Relaxed structures: Fm-3m Xe(111) on R-3m Al4C3(0001)

4 cells of Xe(111) on 7 of Al4C3(0001), with [01-1] along [41-50]; the film is strained by +1.8% and +1.8% in the plane and −0.7% along its normal. The learned potential PET-MAD placed the film on the substrate, for up to three pairs of terminations. DFT then relaxed up to 6 Å on each side of the interface, with the rest of the substrate held and the rest of the film rigid, and the same atoms of each slab alone.

The interface (Al84C63Xe24), relaxed in r2SCAN+rVV10:
171
Lattice="-1.6652 8.6527 0 -6.6608 -5.7685 0 0 0 57.6" pbc="T T F"
Al -6.663 -3.85 6.575
Al -4.997 -0.966 6.575
Al -1.667 -0.966 6.575
Al -6.662 1.918 6.575
Al -3.332 1.918 6.575
Al -4.997 4.802 6.575
Al -1.667 4.802 6.575
C -4.997 -2.89 6.812
C -6.663 -0.005 6.812
C -3.332 -0.005 6.812
C -4.997 2.879 6.812
C -1.667 2.879 6.812
C -3.332 5.763 6.812
C -1.667 8.647 6.812
Al -4.994 -2.888 8.754
Al -6.659 -0.004 8.754
Al -3.329 -0.004 8.754
Al -8.324 2.881 8.754
Al -4.994 2.881 8.754
Al -1.663 2.881 8.754
Al -3.329 5.765 8.754
C -6.661 -3.849 9.761
C -4.996 -0.965 9.761
C -1.665 -0.965 9.761
C -6.661 1.919 9.761
C -3.33 1.919 9.761
C -4.996 4.804 9.761
C -1.665 4.804 9.761
Al -6.66 -1.928 10.742
Al -3.329 -1.928 10.742
Al -4.994 0.957 10.742
Al -1.664 0.957 10.742
Al -6.66 3.841 10.742
Al -3.329 3.841 10.742
Al -1.664 6.725 10.742
C -6.661 -1.923 12.651
C -3.33 -1.923 12.651
C -4.996 0.961 12.651
C -1.665 0.961 12.651
C -6.661 3.846 12.651
C -3.33 3.846 12.651
C -1.665 6.73 12.651
Al -6.661 -3.846 12.988
Al -4.996 -0.961 12.988
Al -1.665 -0.961 12.988
Al -6.661 1.923 12.988
Al -3.33 1.923 12.988
Al -4.996 4.807 12.988
Al -1.665 4.807 12.988
Al -6.661 -1.923 14.807
Al -3.33 -1.923 14.807
Al -4.996 0.961 14.807
Al -1.665 0.961 14.807
Al -6.661 3.846 14.807
Al -3.33 3.846 14.807
Al -1.665 6.73 14.807
C -6.661 -3.846 15.144
C -4.996 -0.961 15.144
C -1.665 -0.961 15.144
C -6.661 1.923 15.144
C -3.33 1.923 15.144
C -4.996 4.807 15.144
C -1.665 4.807 15.144
Al -6.661 -3.846 17.056
Al -4.996 -0.961 17.056
Al -1.665 -0.961 17.056
Al -6.661 1.923 17.056
Al -3.33 1.923 17.056
Al -4.996 4.807 17.056
Al -1.665 4.807 17.056
C -6.661 -1.923 18.047
C -3.33 -1.923 18.047
C -4.996 0.961 18.047
C -1.665 0.961 18.047
C -6.661 3.846 18.047
C -3.33 3.846 18.047
C -1.665 6.73 18.047
Al -4.996 -2.884 19.038
Al -6.661 0 19.038
Al -3.33 0 19.038
Al 0 0 19.038
Al -4.996 2.884 19.038
Al -1.665 2.884 19.038
Al -3.33 5.768 19.038
C -4.996 -2.884 20.951
C -6.661 0 20.951
C -3.33 0 20.951
C 0 0 20.951
C -4.996 2.884 20.951
C -1.665 2.884 20.951
C -3.33 5.768 20.951
Al -6.661 -1.923 21.288
Al -3.33 -1.923 21.288
Al -4.996 0.961 21.288
Al -1.665 0.961 21.288
Al -6.661 3.846 21.288
Al -3.33 3.846 21.288
Al -1.665 6.73 21.288
Al -4.996 -2.884 23.106
Al -6.661 0 23.106
Al -3.33 0 23.106
Al 0 0 23.106
Al -4.996 2.884 23.106
Al -1.665 2.884 23.106
Al -3.33 5.768 23.106
C -6.661 -1.923 23.444
C -3.33 -1.923 23.444
C -4.996 0.961 23.444
C -1.665 0.961 23.444
C -6.661 3.846 23.444
C -3.33 3.846 23.444
C -1.665 6.73 23.444
Al -6.662 -1.923 25.357
Al -3.331 -1.922 25.357
Al -4.996 0.962 25.357
Al -1.668 0.961 25.357
Al -6.662 3.846 25.356
Al -3.331 3.844 25.357
Al -1.667 6.731 25.358
C -4.996 -2.884 26.342
C -6.662 0.001 26.345
C -0.002 0.001 26.345
C -4.998 2.884 26.346
C -1.666 2.884 26.348
C -3.332 5.767 26.346
C -3.332 0 26.35
Al -6.66 -3.845 27.347
Al -5 -0.961 27.347
Al -4.998 4.808 27.348
Al -1.666 -0.962 27.351
Al -6.663 1.924 27.351
Al -3.333 1.924 27.352
Al -1.667 4.807 27.35
C -6.661 -3.846 29.282
C -4.998 -0.958 29.283
C -1.668 -0.964 29.289
C -6.664 1.923 29.289
C -3.335 1.924 29.291
C -5 4.81 29.284
C -1.669 4.804 29.288
Al -4.999 -2.881 29.506
Al -6.664 -0.001 29.513
Al -3.332 0.001 29.514
Al -0.004 0.001 29.512
Al -5 2.886 29.516
Al -1.666 2.881 29.513
Al -3.333 5.766 29.513
Xe -3.875 -0.79 33.206
Xe -4.719 3.511 33.188
Xe -1.406 6.438 33.182
Xe -0.574 2.114 33.255
Xe -4.723 -3.201 36.749
Xe -5.562 1.119 36.738
Xe -1.397 -0.323 36.752
Xe -2.241 4.017 36.752
Xe -6.389 -1.276 40.267
Xe -3.058 1.608 40.267
Xe -7.221 3.05 40.267
Xe -3.891 5.934 40.267
Xe -3.891 -0.796 43.777
Xe -0.56 2.089 43.777
Xe -4.723 3.531 43.777
Xe -1.393 6.415 43.777
Xe -4.752 -3.203 47.357
Xe -1.421 -0.319 47.357
Xe -5.585 1.123 47.357
Xe -2.254 4.007 47.357
Xe -6.374 -1.299 50.952
Xe -3.044 1.586 50.952
Xe -7.207 3.028 50.952
Xe -3.877 5.912 50.952

The strained slab of Fm-3m Xe(111) alone (Xe24), relaxed in r2SCAN+rVV10:
24
Lattice="-1.6652 8.6527 0 -6.6608 -5.7685 0 0 0 32" pbc="T T F"
Xe -3.903 -0.802 7.096
Xe -0.573 2.082 7.083
Xe -4.738 3.524 7.088
Xe -1.404 6.407 7.082
Xe -4.73 -3.195 10.667
Xe -1.397 -0.311 10.665
Xe -5.562 1.132 10.667
Xe -2.231 4.016 10.664
Xe -6.383 -1.268 14.233
Xe -3.052 1.616 14.233
Xe -7.215 3.058 14.233
Xe -3.885 5.942 14.233
Xe -3.885 -0.788 17.743
Xe -0.554 2.097 17.743
Xe -4.717 3.539 17.743
Xe -1.387 6.423 17.743
Xe -4.746 -3.195 21.323
Xe -1.416 -0.311 21.323
Xe -5.579 1.131 21.323
Xe -2.248 4.015 21.323
Xe -6.368 -1.291 24.919
Xe -3.038 1.594 24.919
Xe -7.201 3.036 24.919
Xe -3.871 5.92 24.919
